Relaxed crystal structures

Ho2Pt6B (R-3m), relaxed in r2SCAN:
{"group": "R-3m", "cell": {"a": 5.773, "c": 15.146}, "sites": [["Ho", "6c", 0, 0, 0.255], ["Pt", "18h", 0.1649, 0.8351, 0.578], ["B", "3a", 0, 0, 0]]}

HoB6 (Pm-3m), relaxed in r2SCAN:
{"group": "Pm-3m", "cell": {"a": 4.078}, "sites": [["Ho", "1a", 0, 0, 0], ["B", "6f", 0.1985, 0.5, 0.5]]}

HoPt4 (Imma), relaxed in r2SCAN:
{"group": "Imma", "cell": {"a": 4.257, "b": 5.72, "c": 13.928}, "sites": [["Ho", "4e", 0, 0.25, 0.3933], ["Pt", "4a", 0, 0, 0], ["Pt", "4e", 0, 0.25, 0.6059], ["Pt", "8h", 0, 0.0149, 0.8058]]}

HoPt4 (Cmmm), relaxed in r2SCAN:
{"group": "Cmmm", "cell": {"a": 4.048, "b": 20.388, "c": 4.039}, "sites": [["Ho", "4j", 0, 0.1007, 0.5], ["Pt", "2a", 0, 0, 0], ["Pt", "2c", 0.5, 0, 0.5], ["Pt", "4i", 0, 0.3988, 0], ["Pt", "4i", 0, 0.2033, 0], ["Pt", "4j", 0, 0.3003, 0.5]]}

Ho2Pt8B (Amm2), relaxed in r2SCAN:
{"group": "Amm2", "cell": {"a": 4.248, "b": 16.65, "c": 5.289}, "sites": [["Ho", "4d", 0, 0.1185, 0], ["Pt", "2a", 0, 0, 0.4381], ["Pt", "2b", 0.5, 0, 0.8454], ["Pt", "4d", 0, 0.1979, 0.4975], ["Pt", "4e", 0.5, 0.104, 0.4489], ["Pt", "4e", 0.5, 0.2408, 0.7657], ["B", "2b", 0.5, 0, 0.2281]]}

HoPt4B (P6/mmm), relaxed in r2SCAN:
{"group": "P6/mmm", "cell": {"a": 5.387, "c": 7.65}, "sites": [["Ho", "1a", 0, 0, 0], ["Ho", "1b", 0, 0, 0.5], ["Pt", "2c", "1/3", "2/3", 0], ["Pt", "6i", 0.5, 0, 0.3006], ["B", "2d", "1/3", "2/3", 0.5]]}

Ho2Pt8B (Amm2), relaxed in r2SCAN:
{"group": "Amm2", "cell": {"a": 4.189, "b": 4.158, "c": 20.394}, "sites": [["Ho", "2b", 0.5, 0, 0.099], ["Ho", "2b", 0.5, 0, 0.9037], ["Pt", "2a", 0, 0, 0.0001], ["Pt", "2b", 0.5, 0, 0.4996], ["Pt", "2a", 0, 0, 0.4046], ["Pt", "2a", 0, 0, 0.5979], ["Pt", "2a", 0, 0, 0.1957], ["Pt", "2a", 0, 0, 0.7888], ["Pt", "2b", 0.5, 0, 0.3062], ["Pt", "2b", 0.5, 0, 0.6931], ["B", "2a", 0, 0, 0.3006]]}

Ho2Pt8B (Pm), relaxed in r2SCAN:
{"group": "Pm", "cell": {"a": 4.264, "b": 4.076, "c": 10.632, "beta": 105.24}, "sites": [["Ho", "1b", 0.099, 0.5, 0.198], ["Ho", "1b", 0.8576, 0.5, 0.8025], ["Pt", "1a", -0.0293, 0, -0.0003], ["Pt", "1b", 0.4749, 0.5, 1.0001], ["Pt", "1a", 0.3546, 0, 0.8128], ["Pt", "1a", 0.5988, 0, 0.1938], ["Pt", "1a", 0.2364, 0, 0.3961], ["Pt", "1a", 0.8296, 0, 0.5662], ["Pt", "1b", 0.2535, 0.5, 0.6167], ["Pt", "1b", 0.7155, 0.5, 0.3816], ["B", "1a", 0.4117, 0, 0.621]]}
